Relaxed surfaces of YPt2In2Li3 (R3m)

Miller indices refer to the conventional cell with roughly a = 4.6 Å, c = 23.0 Å. A slab's termination, or an adsorbate's site, needn't be the most stable one. Unless it was free, the lattice is the bulk crystal's, which may come from another functional.

A (01-12) slab (6 In, 9 Li, 6 Pt and 3 Y atoms), relaxed in r2SCAN with the first 8 atoms held:
24
Lattice="4.6137 0 0 0 8.2206 0 0 0 25.93" pbc="T T F"
Y 2.307 6.913 11.43
Li 0 3.004 11.499
Pt 0 5.481 12.347
Pt 2.307 1.422 12.365
In 0 0.154 13.338
In 2.307 4.075 13.274
Li 0 2.661 14.197
Li 2.307 7.655 14.5
Y 0 0.16 7.697
Li 2.307 4.137 7.801
Pt 2.307 6.977 8.659
Pt 0 2.733 8.905
In 0 5.474 9.301
In 2.307 1.472 9.497
Li 2.307 3.978 10.452
Li 0 0.701 10.741
Li 2.307 1.737 15.185
Y 0 5.596 15.167
Pt 0 0.101 16.153
Pt 2.307 4.211 16.252
In 0 2.764 16.916
In 2.307 6.949 17.078
Li 2.307 1.409 17.822
Li 0 5.397 18.185

A (0001) slab (4 In, 6 Li, 4 Pt and 2 Y atoms), relaxed in r2SCAN with the first 7 atoms held:
16
Lattice="4.6137 0 0 -2.3068 3.9956 0 0 0 30.3054" pbc="T T F"
Li 2.307 1.332 12.473
In 0 2.664 12.777
Pt 0 0 13.662
Li 2.307 1.332 14.878
Li 0 2.664 15.427
In 0 0 16.466
Pt 2.307 1.332 17.496
Li 0 0 7.793
In 2.307 1.332 8.941
Pt 0 2.664 9.559
Y 0 0 10.784
Y 0 2.664 18.612
Li 0 0 20.262
In 2.307 1.332 21.205
Pt 0 2.664 21.344
Li 0 0 22.685

A (10-11) slab (6 In, 9 Li, 6 Pt and 3 Y atoms), relaxed in r2SCAN with the first 10 atoms held:
24
Lattice="4.6137 0 0 -2.3068 7.8903 0 0 0 26.7088" pbc="T T F"
Li 0 4.479 11.182
Li 0 2.109 11.588
In 2.307 6.269 12.227
Pt 2.307 3.505 12.7
Y 2.307 0.661 13.187
Li 0 5.47 13.715
In 0 2.858 14.162
Pt 2.307 7.733 14.679
Li 2.307 5.154 15.121
Li 2.307 2.783 15.526
Li 2.307 3.341 7.562
In 0 5.525 8.292
Pt 0 2.949 9.033
Y 0 0.089 9.12
Li 2.307 4.792 9.922
In 2.307 2.089 10.217
Pt 0 7.085 10.578
In 0 6.993 16.121
Pt 0 4.214 16.658
Y 0 1.403 17.164
Li 2.307 6.126 17.482
In 2.307 3.484 18.228
Pt 2.307 0.645 18.376
Li 0 5.576 18.973

A (10-17) slab (20 In, 30 Li, 20 Pt and 10 Y atoms), relaxed in r2SCAN with the first 28 atoms held:
80
Lattice="9.2274 0 0 -2.3068 12.1409 0 0 0 28.0972" pbc="T T F"
In 2.307 0.568 11.853
In 6.921 0.568 11.853
Li 2.307 10.669 12.219
Li 6.921 10.669 12.219
Pt 2.307 3.273 12.769
Pt 6.921 3.273 12.769
In 0 8.3 12.979
In 4.614 8.3 12.979
Li 0 0.925 13.504
Li 4.614 0.925 13.504
Y 2.307 5.996 13.663
Y 6.921 5.996 13.663
Pt 0 10.912 14.006
Pt 4.614 10.912 14.006
Li 2.307 9.128 14.066
Li 6.921 9.128 14.066
In 0 3.636 14.413
In 4.614 3.636 14.413
Li 2.307 1.596 14.779
Li 6.921 1.596 14.779
Pt 0 6.341 15.328
Pt 4.614 6.341 15.328
In 2.307 11.368 15.539
In 6.921 11.368 15.539
Li 2.307 3.993 16.064
Li 6.921 3.993 16.064
Y 0 9.064 16.223
Y 4.614 9.064 16.223
Li 2.32 3.895 7.84
In 0.047 2.217 7.879
Li 6.908 3.822 7.879
In 4.561 2.149 7.979
Li 7.64 6.97 8.025
Li 1.621 6.992 8.074
Pt 0.004 9.178 8.342
Y -0.031 11.946 8.484
Y 4.644 12.128 8.612
Pt 4.611 4.702 9.045
Pt 0.002 4.781 8.976
In 2.431 9.62 9.321
In 6.794 9.587 9.305
Li 4.611 7.553 9.599
Pt 4.614 0.172 10.129
Pt 0.002 0.126 10.182
Li -0.006 7.44 10.159
In 2.285 5.299 10.346
In 6.941 5.318 10.335
Li -0.012 10.016 10.901
Y -0.003 2.865 11.001
Li 4.624 10.038 11.014
Y 4.617 2.922 11.076
Li 4.615 6.024 11.545
Pt 2.348 7.855 11.485
Pt 6.88 7.86 11.495
Li -0.003 5.692 11.882
Pt -0.004 1.798 16.589
Pt 4.614 1.799 16.598
Li 2.309 0.125 16.676
Li 6.919 0.107 16.765
In 2.3 6.866 16.828
In 6.926 6.869 16.82
Li 0.008 4.41 17.25
Li 4.605 4.411 17.254
Pt 2.311 9.576 17.938
Pt 6.919 9.566 17.94
In 2.305 2.399 18.289
In 6.925 2.45 18.273
Li 0 6.615 18.499
Li 4.613 6.624 18.493
Pt 2.314 5.031 18.719
Pt 6.916 5.073 18.738
Y 0.074 0.124 18.876
Y 4.541 0.127 18.88
In 0 9.852 19.35
In 4.616 10.02 19.39
Li 2.298 7.643 19.739
Li 6.929 7.648 19.755
Li -0.012 3.991 19.862
Li 4.629 3.997 19.865
Pt 6.923 0.484 20.138

A (10-17) slab (28 In, 42 Li, 28 Pt and 14 Y atoms), relaxed in r2SCAN with the first 28 atoms held:
112
Lattice="9.2274 0 0 -2.3068 12.1409 0 0 0 33.2161" pbc="T T F"
In 0 3.636 14.413
In 4.614 3.636 14.413
Li 2.307 1.596 14.779
Li 6.921 1.596 14.779
Pt 0 6.341 15.328
Pt 4.614 6.341 15.328
In 2.307 11.368 15.539
In 6.921 11.368 15.539
Li 2.307 3.993 16.064
Li 6.921 3.993 16.064
Y 0 9.064 16.223
Y 4.614 9.064 16.223
Li 2.307 0.056 16.625
Li 6.921 0.056 16.625
Pt 0 1.84 16.566
Pt 4.614 1.84 16.566
In 2.307 6.704 16.972
In 6.921 6.704 16.972
Li 0 4.664 17.338
Li 4.614 4.664 17.338
Pt 2.307 9.409 17.888
Pt 6.921 9.409 17.888
In 2.307 2.296 18.098
In 6.921 2.296 18.098
Li 0 7.061 18.623
Li 4.614 7.061 18.623
Y 2.307 12.132 18.782
Y 6.921 12.132 18.782
In 0.048 2.299 7.705
Li 2.353 3.937 7.838
Li 6.882 3.842 7.875
Li 7.646 6.946 8.036
In 4.552 2.147 8.052
Li 1.574 7.016 8.053
Pt -0.006 9.186 8.399
Y -0.133 11.956 8.551
Y 7.061 0.02 8.658
Pt 0.009 4.773 8.939
Pt 4.618 4.734 9.058
In 6.764 9.533 9.313
Li 4.565 7.606 9.404
In 2.415 9.677 9.36
Pt 4.635 0.239 10.085
Li 0.003 7.39 10.203
In 2.266 5.325 10.341
In 6.973 5.295 10.35
Pt 6.917 12.111 10.405
Y 0.025 2.789 10.911
Li -0.095 9.992 10.953
Li 4.644 10.017 11.042
Y 4.606 2.989 11.129
Li 4.617 6.225 11.379
Pt 6.863 7.84 11.521
Pt 2.377 7.878 11.502
In 2.358 0.55 11.848
In 6.873 0.571 11.883
Li 0.004 5.545 11.965
Li 2.291 10.704 12.224
Li 6.909 10.523 12.445
Pt 6.995 3.261 12.746
Pt 2.248 3.246 12.775
In -0.003 8.219 12.981
In 4.628 8.324 13.055
Li 0.01 0.937 13.453
Li 4.607 0.962 13.547
Y 2.37 5.981 13.673
Y 6.861 5.952 13.666
Li 2.278 9.131 14.039
Pt 0.003 10.882 14.005
Pt 4.6 10.93 14.027
Li 6.957 8.945 14.264
Pt 2.31 4.912 19.143
Li 0.004 3.154 19.198
Li 4.61 3.155 19.194
Pt 6.916 4.943 19.155
In -0.001 9.794 19.504
In 4.615 9.797 19.501
Li 6.918 7.765 19.931
Li 2.307 7.706 19.986
Pt 2.307 0.39 20.441
Pt 6.919 0.392 20.439
In 0.024 5.428 20.718
In 4.59 5.425 20.721
Li 2.308 10.206 21.138
Li 6.92 10.196 21.149
Y 6.923 3.137 21.319
Y 2.307 3.118 21.356
Pt -0.006 7.996 21.746
Pt 4.612 7.994 21.745
Li 6.922 6.299 21.823
In -0.006 0.932 21.934
In 4.621 0.938 21.929
Li 2.305 6.253 22.03
Li 4.622 10.622 22.346
Li -0.01 10.618 22.353
Pt 0 3.647 23.068
Pt 4.611 3.635 23.072
In 6.917 8.62 23.389
In 2.307 8.676 23.37
Li 2.307 0.684 23.609
Li 6.923 0.687 23.614
Pt 6.924 11.251 23.831
Pt 2.303 11.292 23.85
Y -0.101 6.339 24.038
Y 4.712 6.334 24.036
In 6.919 3.905 24.468
In 2.306 4.093 24.513
Li -0.001 1.699 24.855
Li 4.616 1.708 24.875
Li 0.018 10.207 24.966
Li 4.594 10.204 24.959
Pt 2.307 6.71 25.23

A (01-15) slab (8 In, 12 Li, 8 Pt and 4 Y atoms), relaxed in r2SCAN with the first 12 atoms held:
32
Lattice="4.6137 0 0 2.3068 10.2386 0 0 0 26.7852" pbc="T T F"
In 2.307 3.086 11.342
Y 4.614 10.072 12.064
Li 4.614 1.988 12.156
Pt 2.307 8.402 12.387
In 4.614 6.754 12.729
Li 2.307 5.098 13.065
Li 4.614 3.815 13.72
Pt 2.307 2.025 13.94
In 4.614 0.487 14.377
Y 2.307 7.473 15.098
Li 4.614 9.628 15.191
Pt 4.614 5.803 15.422
Li 4.614 8.887 7.749
In 4.614 5.74 8.158
Pt 2.307 7.141 8.355
Y 4.614 2.415 8.979
Li 2.307 4.624 9.043
Pt 2.307 0.861 9.506
In 2.307 9.461 9.664
Li 4.614 7.637 10.092
Li 2.307 6.358 10.772
Pt 4.614 4.566 10.878
In 2.307 4.2 15.713
Li 4.614 2.612 15.982
Li 2.307 1.243 16.52
Pt 2.307 9.751 16.984
In 4.614 8.045 17.397
Y 4.614 4.893 18.107
Pt 2.307 3.107 18.18
In 4.614 1.697 18.655
Li 2.307 0.111 18.884
Li 2.307 8.083 18.996

A (11-23) slab (20 In, 30 Li, 20 Pt and 10 Y atoms), relaxed in r2SCAN with the first 30 atoms held:
80
Lattice="8.2206 0 0 2.5894 15.7711 0 0 0 26.358" pbc="T T F"
Li 8.95 6.629 11.389
Li 10.245 14.514 11.389
In 8.374 1.324 11.476
In 9.669 9.21 11.476
Pt 1.422 3.816 11.727
Pt 2.717 11.701 11.727
Li 3.004 6.255 12.073
Li 4.299 14.141 12.073
Li 2.661 0.913 12.229
Li 3.955 8.798 12.229
In 4.075 3.38 12.525
In 5.37 11.266 12.525
Pt 5.481 5.849 12.818
Pt 6.775 13.734 12.818
Y 5.618 0.427 13.118
Y 6.913 8.313 13.118
Li 7.655 2.792 13.601
Li 8.95 10.678 13.601
In 8.374 5.373 13.687
In 9.669 13.259 13.687
Pt 1.422 7.865 13.939
Pt 2.717 15.75 13.939
Li 1.71 2.419 14.285
Li 3.004 10.304 14.285
Li 2.661 4.962 14.441
Li 3.955 12.848 14.441
In 4.075 7.429 14.736
In 5.37 15.315 14.736
Pt 4.186 2.012 15.029
Pt 5.481 9.898 15.029
Li 4.157 6.28 7.845
Li 5.386 13.787 7.87
Li 3.339 0.916 7.955
In 5.504 3.109 8.146
In 6.859 11.024 8.195
Pt 6.812 5.434 8.625
Pt 8.183 13.337 8.601
Y 6.878 0.087 8.682
Li 0.498 2.565 8.722
Y 8.169 7.949 8.72
Li 9.915 10.607 8.697
In 1.366 5.119 9.173
In 2.732 13.086 9.175
Pt 3.957 15.552 9.584
Pt 2.606 7.496 9.733
Li 4.2 9.886 9.763
Li 2.819 2.252 10.082
Li 3.912 4.781 10.078
Li 5.171 12.514 10.155
In 5.37 7.207 10.274
In 6.629 15.046 10.252
Pt 5.439 1.707 10.554
Pt 6.787 9.632 10.569
Y 6.895 4.209 10.978
Y 8.223 12.134 10.992
Y 6.954 12.369 15.352
Y 5.667 4.531 15.476
In 7.009 1.506 15.818
In 8.284 9.416 15.826
Pt 8.434 3.871 16.038
Li 1.204 6.454 16.145
Pt 9.692 11.817 16.125
Li 2.454 14.343 16.132
Li 2.577 8.777 16.73
Li 1.265 0.816 16.766
In 4.082 11.467 16.945
Pt 3.833 6.074 17.035
In 2.74 3.561 17.069
Pt 5.425 13.939 17.063
Y 4.432 0.537 17.443
Y 5.751 8.159 17.381
Pt 8.411 7.886 17.991
In 8.365 13.418 17.968
Pt 9.648 15.767 18.021
In 7.781 5.343 18.22
Li 7.88 2.477 18.403
Li 9.13 10.451 18.376
Li 3.232 13.837 18.661
Li 4.981 4.752 18.855
Li 2.26 6.616 18.987

A (21-31) slab (14 In, 21 Li, 14 Pt and 7 Y atoms), relaxed in r2SCAN with the first 21 atoms held:
56
Lattice="8.2206 0 0 -3.884 11.5723 0 0 0 25.6939" pbc="T T F"
In 2.78 10.13 10.909
Pt 0.128 9.24 11.09
Y -2.603 8.324 11.276
Li 2.661 7.331 11.478
In 0.154 6.49 11.649
Pt 5.481 5.518 11.847
Li 3.004 4.687 12.016
Li 0.729 3.924 12.171
In 5.37 2.722 12.416
Pt 2.717 1.832 12.597
Y -0.013 0.915 12.783
Li 1.366 11.495 12.985
In -1.141 10.654 13.156
Pt 4.186 9.682 13.354
Li 1.71 8.851 13.523
Li -0.565 8.088 13.678
In 4.075 6.886 13.923
Pt 1.422 5.996 14.104
Y -1.308 5.079 14.29
Li 3.955 4.087 14.492
In 1.449 3.245 14.663
Li 5.621 7.382 7.366
Li 2.609 3.502 7.796
In 5.272 1.797 8.013
Y 0.11 0.014 8.266
Pt 2.825 0.749 8.461
In -1.245 9.568 8.611
Li 1.258 10.554 8.61
Pt 4.213 8.815 8.984
Li 1.365 7.618 9.095
In 4.036 6.009 9.307
Y -1.232 4.288 9.72
Pt 1.575 4.98 9.89
In 1.353 2.292 10.132
Li 3.921 3.188 10.134
Pt 6.809 1.428 10.231
Li 4.307 0.523 10.685
Li -1.859 11.295 10.701
Li 4.15 1.328 14.873
Pt 6.758 2.262 14.953
Li 1.617 0.553 15.285
In 2.751 11.033 15.372
Pt 0.118 10.07 15.6
Li 2.576 8.133 15.819
Y -2.596 9.164 15.911
Pt 5.445 6.352 16.205
In 0.064 7.283 16.271
Li 2.687 5.319 16.582
Pt 2.929 2.558 16.809
In 5.357 3.754 17.06
Li 5.323 1.01 17.316
Y 0.177 2.3 17.351
Pt 4.409 11.148 17.457
In -1.119 11.551 17.71
Li 1.476 9.757 17.847
Li -1.507 6.018 18.364

A (1 2 -3 14) slab (20 In, 30 Li, 20 Pt and 10 Y atoms), relaxed in r2SCAN with the first 29 atoms held:
80
Lattice="10.4953 0 0 0 12.2067 0 0 0 26.4861" pbc="T T F"
In 7.603 6.103 11.327
In 2.503 0 11.462
Pt 8.704 8.719 11.646
Li 1.94 9.591 11.63
Pt 3.497 2.616 11.683
Y 9.825 11.335 11.983
Li 4.736 5.231 12.126
Li 5.481 7.847 12.122
In 6.589 10.463 12.446
In 1.489 4.36 12.581
Li 0.926 1.744 12.749
Pt 7.689 0.872 12.765
Pt 2.483 6.975 12.802
Y 8.811 3.488 13.102
Li 4.467 0 13.241
Li 3.722 9.591 13.245
In 5.574 2.616 13.565
In 0.475 8.719 13.7
Pt 6.675 5.231 13.884
Li 10.407 6.103 13.869
Pt 1.468 11.335 13.921
Y 7.797 7.847 14.221
Li 2.708 1.744 14.364
Li 3.452 4.36 14.36
In 4.56 6.975 14.685
In 9.956 0.872 14.819
Pt 0.454 3.488 15.04
Pt 5.661 9.591 15.003
Li 9.393 10.463 14.988
Li 8.768 0.234 7.81
Li 3.54 6.162 7.844
In 0.524 5.297 8.149
In 5.593 11.311 8.16
Pt 1.371 7.792 8.59
Y 2.426 10.423 8.595
Li 7.615 4.069 8.716
Pt 6.489 1.55 8.79
Li 8.534 6.894 8.76
In 4.593 3.495 9.051
In 9.821 9.569 9.165
Li 3.978 0.911 9.363
Pt 0.333 12.123 9.542
Y 1.348 2.573 9.701
Pt 5.483 5.947 9.721
Li 6.501 8.696 9.817
Li 7.542 11.393 10.027
In 3.619 7.872 10.223
In 8.738 1.751 10.257
Pt 9.756 4.374 10.431
Li 2.944 5.233 10.406
Pt 4.481 10.491 10.58
Y 0.339 6.99 10.947
Li 6.456 3.4 11.024
Li 5.693 0.836 11.11
Li 1.668 6.112 15.305
Li 2.529 8.729 15.416
Y 6.76 12.14 15.464
In 3.602 11.381 15.648
Li 8.065 2.645 15.947
In 8.916 5.29 15.856
Pt 4.656 1.876 16.096
Pt 10.043 7.808 16.137
Li 0.633 10.359 16.437
Li 1.44 0.669 16.672
Y 5.708 4.539 16.719
In 2.542 3.485 16.946
Pt 3.409 6.223 17.035
In 8.077 9.474 17.201
Pt 8.957 12.12 17.191
Li 10.063 2.449 17.609
Y 4.854 8.723 17.552
Li 0.531 5.348 17.667
In 1.54 8.021 18.026
Pt 2.648 10.499 17.971
Pt 8.05 4.131 18.062
Li 8.423 6.84 18.216
Y 4.081 0.643 18.442
In 7.12 1.641 18.419
Li 0.228 11.115 18.975
Li 7.277 11.217 19.169
